Relaxed point defects in Nb2Be3Si (Fmmm)

Each is one defect in a periodic cell, named by the atoms that it adds and removes. Nearby atoms may have rearranged, and its site needn't be the most stable one. Unless it was free, the lattice is the bulk crystal's, which may come from another functional.

One interstitial Se atom (Be36Nb24SeSi12), relaxed in r2SCAN with the lattice free:
73
Lattice="6.6266 -7.2214 0 6.6357 3.6191 -6.2336 13.2714 7.2383 0" pbc="T T T"
Se 21.537 1.809 -5.373
Be 9.988 -1.711 -5.261
Be 13.189 5.312 -5.261
Be 19.84 5.387 -5.257
Be 16.608 5.453 -5.257
Be 13.264 -1.844 -5.222
Be 16.539 -1.775 -5.222
Be 9.906 1.748 -5.247
Be 16.605 1.752 -5.242
Be 19.337 1.82 -5.219
Be 13.27 1.854 -5.247
Be 17.111 9.02 -5.219
Be 19.842 9.088 -5.242
Be 13.243 -3.611 -4.23
Si 10.01 -3.544 -4.159
Be 9.929 0.009 -4.24
Si 13.269 0.012 -4.183
Be 16.56 -0.009 -4.23
Si 9.907 3.589 -4.183
Be 13.247 3.593 -4.24
Si 16.561 3.615 -4.184
Be 19.837 3.625 -4.234
Si 13.166 7.145 -4.159
Be 16.611 7.215 -4.234
Si 19.886 7.225 -4.184
Nb 8.272 -1.825 -3.152
Nb 11.588 1.801 -3.179
Nb 14.904 5.427 -3.152
Nb 11.603 -1.773 -3.135
Nb 14.901 -1.81 -3.128
Nb 4.963 1.782 -3.095
Nb 8.262 1.792 -3.112
Nb 14.914 1.81 -3.112
Nb 18.213 1.82 -3.095
Nb 11.573 5.375 -3.135
Nb 18.224 5.42 -3.113
Nb 21.537 1.809 -2.897
Si 9.917 -0.028 -2.113
Si 16.579 0.008 -2.093
Si 6.597 3.594 -2.093
Si 13.259 3.629 -2.113
Si 19.866 3.632 -2.074
Si 16.581 7.208 -2.074
Be 9.935 -3.629 -2.021
Be 6.616 -0.044 -2.045
Be 13.242 0.022 -2.044
Be 19.868 0.01 -2.021
Be 9.934 3.58 -2.044
Be 16.56 3.645 -2.045
Be 6.528 1.688 -1.054
Be 10.02 1.802 -1.065
Be 13.156 1.8 -1.065
Be 16.648 1.914 -1.054
Be 9.954 -5.396 -0.992
Be 9.932 -1.868 -1.028
Be 6.623 -1.767 -1.02
Be 13.222 -1.752 -1.016
Be 19.849 1.777 -0.992
Be 9.954 5.354 -1.016
Be 16.553 5.369 -1.02
Be 13.244 5.47 -1.028
Nb 14.923 0.363 -0.153
Nb 8.253 3.239 -0.153
Nb 11.569 0.024 -0.053
Nb 11.607 3.578 -0.053
Nb 11.557 -3.679 -0.027
Nb 4.961 -3.571 -0.005
Nb 8.28 -3.631 -0.03
Nb 4.943 -0.065 -0.005
Nb 1.625 -0.006 -0.03
Nb 8.271 0.006 -0.027
Nb 18.245 0.059 -0.027
Nb 14.905 3.595 -0.027
